Relaxed structures: Fd-3m C(100) on I-4 Cu2ZnSnSe4(100)

10 cells of C(100) on 1 of Cu2ZnSnSe4(100), with [01-3] along [010]; the film is strained by +0.9% and +0.7% in the plane and −0.1% along its normal. The learned potential PET-MAD placed the film on the substrate, for up to three pairs of terminations. DFT then relaxed up to 6 Å on each side of the interface, with the rest of the substrate held and the rest of the film rigid, and the same atoms of each slab alone.

The strained slab of Fd-3m C(100) alone (C160H20), relaxed in r2SCAN+rVV10:
180
Lattice="5.6784 0 0 0 11.3305 0 0 0 28" pbc="T T F"
C 4.506 3.48 6.856
C 4.503 9.141 6.852
C 0.286 0.727 7.033
C 3.209 0.838 7.043
C 0.899 1.965 7.045
C 2.603 5.266 7.033
C 0.285 6.391 7.03
C 3.211 6.503 7.039
C 0.899 7.628 7.047
C 2.603 10.93 7.04
C 5.662 8.701 7.65
C 4.585 0.782 7.711
C 2.263 1.827 7.715
C 5.666 3.037 7.651
C 3.533 4.227 7.67
C 1.236 5.403 7.704
C 4.585 6.447 7.708
C 2.265 7.49 7.713
C 3.533 9.887 7.673
C 1.233 11.066 7.707
C 2.862 3.037 8.54
C 0.638 4.192 8.529
C 2.862 8.698 8.542
C 0.637 9.854 8.533
C 1.749 0.779 8.747
C 5.066 1.933 8.652
C 4.113 5.294 8.656
C 1.751 6.444 8.747
C 5.062 7.596 8.653
C 4.113 10.958 8.657
C 1.75 3.622 9.448
C 3.986 2.499 9.503
C 5.197 4.739 9.506
C 0.59 7.023 9.547
C 3.985 8.164 9.507
C 1.75 9.285 9.451
C 5.198 10.404 9.509
C 2.915 0.211 9.552
C 0.588 1.357 9.55
C 2.916 5.876 9.553
C 0.05 0.214 10.417
C 3.452 1.356 10.415
C 1.175 2.496 10.392
C 4.593 3.619 10.393
C 2.327 4.742 10.395
C 0.05 5.879 10.414
C 3.452 7.019 10.416
C 1.175 8.158 10.394
C 4.592 9.285 10.396
C 2.328 10.407 10.394
C 4.592 0.787 11.29
C 2.321 1.921 11.29
C 0.049 3.054 11.29
C 3.456 4.187 11.29
C 1.185 5.32 11.29
C 4.592 6.453 11.29
C 2.321 7.586 11.29
C 0.049 8.719 11.29
C 3.456 9.852 11.29
C 1.185 10.985 11.29
C 1.753 0.787 12.178
C 5.16 1.921 12.178
C 2.888 3.054 12.178
C 0.617 4.187 12.178
C 4.024 5.32 12.178
C 1.753 6.453 12.178
C 5.16 7.586 12.178
C 2.888 8.719 12.178
C 0.617 9.852 12.178
C 4.024 10.985 12.178
C 2.888 0.221 13.067
C 0.617 1.354 13.067
C 4.024 2.487 13.067
C 1.753 3.62 13.067
C 5.16 4.753 13.067
C 2.888 5.886 13.067
C 0.617 7.019 13.067
C 4.024 8.152 13.067
C 1.753 9.285 13.067
C 5.16 10.418 13.067
C 0.049 0.221 13.956
C 3.456 1.354 13.956
C 1.185 2.487 13.956
C 4.592 3.62 13.956
C 2.321 4.753 13.956
C 0.049 5.886 13.956
C 3.456 7.019 13.956
C 1.185 8.152 13.956
C 4.592 9.285 13.956
C 2.321 10.418 13.956
C 4.592 0.787 14.844
C 2.321 1.921 14.844
C 0.049 3.054 14.844
C 3.456 4.187 14.844
C 1.185 5.32 14.844
C 4.592 6.453 14.844
C 2.321 7.586 14.844
C 0.049 8.719 14.844
C 3.456 9.852 14.844
C 1.185 10.985 14.844
C 1.753 0.787 15.733
C 5.16 1.921 15.733
C 2.888 3.054 15.733
C 0.617 4.187 15.733
C 4.024 5.32 15.733
C 1.753 6.453 15.733
C 5.16 7.586 15.733
C 2.888 8.719 15.733
C 0.617 9.852 15.733
C 4.024 10.985 15.733
C 2.888 0.221 16.617
C 0.617 1.354 16.617
C 4.024 2.487 16.617
C 1.752 3.62 16.617
C 5.16 4.753 16.617
C 2.888 5.886 16.617
C 0.617 7.019 16.617
C 4.024 8.152 16.617
C 1.752 9.285 16.617
C 5.16 10.418 16.617
C 0.05 0.221 17.504
C 3.457 1.354 17.504
C 1.185 2.487 17.504
C 4.592 3.62 17.504
C 2.321 4.753 17.504
C 0.05 5.886 17.504
C 3.457 7.019 17.504
C 1.185 8.152 17.504
C 4.592 9.285 17.504
C 2.321 10.418 17.504
C 4.591 0.785 18.385
C 2.32 1.918 18.385
C 0.048 3.051 18.385
C 3.455 4.184 18.385
C 1.184 5.317 18.385
C 4.591 6.45 18.385
C 2.32 7.583 18.385
C 0.048 8.716 18.385
C 3.455 9.85 18.385
C 1.184 10.982 18.385
C 1.751 0.782 19.284
C 5.158 1.915 19.284
C 2.887 3.048 19.284
C 0.616 4.181 19.284
C 4.022 5.314 19.284
C 1.751 6.448 19.284
C 5.158 7.581 19.284
C 2.887 8.714 19.284
C 0.616 9.847 19.284
C 4.022 10.98 19.284
C 2.956 0.353 20.117
C 0.684 1.486 20.117
C 4.091 2.619 20.117
C 1.82 3.752 20.117
C 5.227 4.885 20.117
C 2.956 6.018 20.117
C 0.684 7.151 20.117
C 4.091 8.284 20.117
C 1.82 9.417 20.117
C 5.227 10.55 20.117
H 5.674 0.122 20.37
H 3.402 1.256 20.37
H 1.131 2.389 20.37
H 4.538 3.522 20.37
H 2.267 4.655 20.37
H 5.674 5.788 20.37
H 3.402 6.921 20.37
H 1.131 8.054 20.37
H 4.538 9.187 20.37
H 2.267 10.32 20.37
H 0.509 1.123 21.13
H 3.916 2.256 21.13
H 1.645 3.389 21.13
H 5.052 4.522 21.13
H 2.781 5.655 21.13
H 0.509 6.788 21.13
H 3.916 7.921 21.13
H 1.645 9.054 21.13
H 5.052 10.187 21.13
H 2.781 11.32 21.13

The interface (C160Cu16H20Se32Sn8Zn8), relaxed in r2SCAN+rVV10:
244
Lattice="5.6784 0 0 0 11.3305 0 0 0 51.2" pbc="T T F"
Se 1.311 4.441 6.599
Se 4.395 1.289 6.677
Sn 0.035 2.936 8.062
Zn 3.072 0.709 8.447
Cu 2.566 5.009 8.389
Cu 0.001 8.505 9.299
Se 1.52 6.89 9.595
Se 4.139 10.083 9.639
Se 1.338 1.431 9.831
Se 4.228 4.235 9.799
Cu 2.819 2.809 11.132
Zn 5.675 5.664 11.14
Cu 5.63 11.252 11.133
Sn 2.82 8.485 11.174
Se 4.205 1.359 12.481
Se 1.518 4.307 12.526
Se 1.321 9.972 12.632
Se 4.312 7.024 12.677
Zn 2.839 0 13.999
Sn 0 2.833 13.999
Cu 2.839 5.665 13.999
Cu 0 8.498 13.999
Se 1.366 7.024 15.32
Se 4.357 9.972 15.365
Se 1.473 1.359 15.516
Se 4.161 4.307 15.472
Cu 0 0 16.838
Cu 2.839 2.833 16.838
Zn 0 5.665 16.838
Sn 2.839 8.498 16.838
Se 4.205 1.359 18.159
Se 1.518 4.307 18.204
Se 1.321 9.972 18.311
Se 4.312 7.024 18.355
Zn 2.839 0 19.677
Sn 0 2.833 19.677
Cu 2.839 5.665 19.677
Cu 0 8.498 19.677
Se 1.366 7.024 20.999
Se 4.357 9.972 21.043
Se 4.161 4.307 21.15
Se 1.473 1.359 21.195
Cu 0 0 22.516
Cu 2.839 2.833 22.516
Zn 0 5.665 22.516
Sn 2.839 8.498 22.516
Se 4.205 1.359 23.838
Se 1.518 4.307 23.883
Se 4.33 6.998 24.013
Se 1.256 9.938 24.015
Cu 3.082 5.47 25.339
Zn 2.777 0.051 25.357
Sn 5.594 2.927 25.364
Cu 5.672 8.423 25.449
Se 1.347 6.636 26.471
Se 3.996 9.728 26.646
Se 1.569 1.657 26.803
Se 4.197 4.26 27.135
Sn 2.344 8.271 28.181
Zn 0.541 5.213 28.358
Se 1.051 10.608 28.502
Cu 2.785 2.849 28.551
Cu 3.649 10.652 28.941
Se 4.963 7.454 29.027
C 4.262 0.452 30.291
C 0.662 4.629 30.324
C 4.304 6.24 30.306
C 2.303 2.162 30.418
C 2.964 3.477 30.434
C 2.267 7.817 30.363
C 0.68 10.263 30.379
C 5.662 3.264 30.509
C 5.603 8.804 30.479
C 3.046 9.316 30.471
C 3.231 1.14 31.133
C 0.938 2.31 31.141
C 1.987 4.437 31.139
C 5.391 5.605 31.134
C 3.197 6.835 31.125
C 5.397 11.252 31.128
C 4.312 3.367 31.186
C 0.961 7.983 31.215
C 1.999 10.093 31.23
C 4.309 9.044 31.279
C 0.356 1.104 31.993
C 2.571 5.651 31.988
C 0.371 6.761 32.023
C 2.572 11.306 32.03
C 3.821 2.216 32.105
C 4.808 4.541 32.101
C 3.789 7.891 32.136
C 4.826 10.186 32.138
C 1.472 3.396 32.167
C 1.477 9.038 32.199
C 1.468 0.549 32.926
C 1.47 6.203 32.934
C 4.909 1.661 32.963
C 2.625 2.802 32.994
C 0.315 3.951 32.998
C 3.704 5.089 32.955
C 4.901 7.321 32.973
C 2.623 8.465 33.023
C 0.321 9.613 33.02
C 3.717 10.756 32.977
C 4.311 0.544 33.863
C 2.04 1.67 33.856
C 5.449 2.805 33.87
C 3.169 3.948 33.868
C 0.897 5.081 33.861
C 4.307 6.204 33.861
C 2.044 7.331 33.867
C 5.446 8.467 33.878
C 3.172 9.611 33.882
C 0.897 10.75 33.864
C 3.173 1.108 34.755
C 0.901 2.241 34.755
C 4.308 3.374 34.755
C 2.037 4.507 34.755
C 5.444 5.641 34.755
C 3.173 6.774 34.755
C 0.901 7.907 34.755
C 4.308 9.04 34.755
C 2.037 10.173 34.755
C 5.444 11.306 34.755
C 0.334 1.108 35.644
C 3.741 2.241 35.644
C 1.469 3.374 35.644
C 4.876 4.507 35.644
C 2.605 5.641 35.644
C 0.334 6.774 35.644
C 3.741 7.907 35.644
C 1.469 9.04 35.644
C 4.876 10.173 35.644
C 2.605 11.306 35.644
C 1.469 0.542 36.532
C 4.876 1.675 36.532
C 2.605 2.808 36.532
C 0.334 3.941 36.532
C 3.741 5.074 36.532
C 1.469 6.207 36.532
C 4.876 7.34 36.532
C 2.605 8.473 36.532
C 0.334 9.606 36.532
C 3.741 10.739 36.532
C 4.308 0.542 37.421
C 2.037 1.675 37.421
C 5.444 2.808 37.421
C 3.173 3.941 37.421
C 0.901 5.074 37.421
C 4.308 6.207 37.421
C 2.037 7.34 37.421
C 5.444 8.473 37.421
C 3.173 9.606 37.421
C 0.901 10.739 37.421
C 3.173 1.108 38.31
C 0.901 2.241 38.31
C 4.308 3.374 38.31
C 2.037 4.507 38.31
C 5.444 5.641 38.31
C 3.173 6.774 38.31
C 0.901 7.907 38.31
C 4.308 9.04 38.31
C 2.037 10.173 38.31
C 5.444 11.306 38.31
C 0.334 1.108 39.198
C 3.741 2.241 39.198
C 1.469 3.374 39.198
C 4.876 4.507 39.198
C 2.605 5.641 39.198
C 0.334 6.774 39.198
C 3.741 7.907 39.198
C 1.469 9.04 39.198
C 4.876 10.173 39.198
C 2.605 11.306 39.198
C 1.469 0.541 40.082
C 4.876 1.674 40.082
C 2.605 2.808 40.082
C 0.333 3.941 40.082
C 3.74 5.074 40.082
C 1.469 6.207 40.082
C 4.876 7.34 40.082
C 2.605 8.473 40.082
C 0.333 9.606 40.082
C 3.74 10.739 40.082
C 4.309 0.542 40.969
C 2.038 1.675 40.969
C 5.445 2.808 40.969
C 3.173 3.941 40.969
C 0.902 5.074 40.969
C 4.309 6.207 40.969
C 2.038 7.34 40.969
C 5.445 8.473 40.969
C 3.173 9.606 40.969
C 0.902 10.739 40.969
C 3.172 1.106 41.851
C 0.901 2.239 41.851
C 4.308 3.372 41.851
C 2.036 4.505 41.851
C 5.444 5.638 41.851
C 3.172 6.771 41.851
C 0.901 7.904 41.851
C 4.308 9.037 41.851
C 2.036 10.17 41.851
C 5.444 11.303 41.851
C 0.332 1.103 42.749
C 3.739 2.236 42.749
C 1.468 3.369 42.749
C 4.875 4.502 42.749
C 2.603 5.635 42.749
C 0.332 6.768 42.749
C 3.739 7.901 42.749
C 1.468 9.034 42.749
C 4.875 10.168 42.749
C 2.603 11.301 42.749
C 1.537 0.674 43.582
C 4.944 1.807 43.582
C 2.672 2.94 43.582
C 0.401 4.073 43.582
C 3.808 5.206 43.582
C 1.537 6.339 43.582
C 4.944 7.472 43.582
C 2.672 8.605 43.582
C 0.401 9.738 43.582
C 3.808 10.871 43.582
H 4.255 0.443 43.835
H 1.983 1.576 43.835
H 5.39 2.709 43.835
H 3.119 3.842 43.835
H 0.848 4.976 43.835
H 4.255 6.109 43.835
H 1.983 7.242 43.835
H 5.39 8.375 43.835
H 3.119 9.508 43.835
H 0.848 10.641 43.835
H 1.362 0.311 44.595
H 4.769 1.444 44.595
H 2.497 2.577 44.595
H 0.226 3.71 44.595
H 3.633 4.843 44.595
H 1.362 5.976 44.595
H 4.769 7.109 44.595
H 2.497 8.242 44.595
H 0.226 9.375 44.595
H 3.633 10.508 44.595
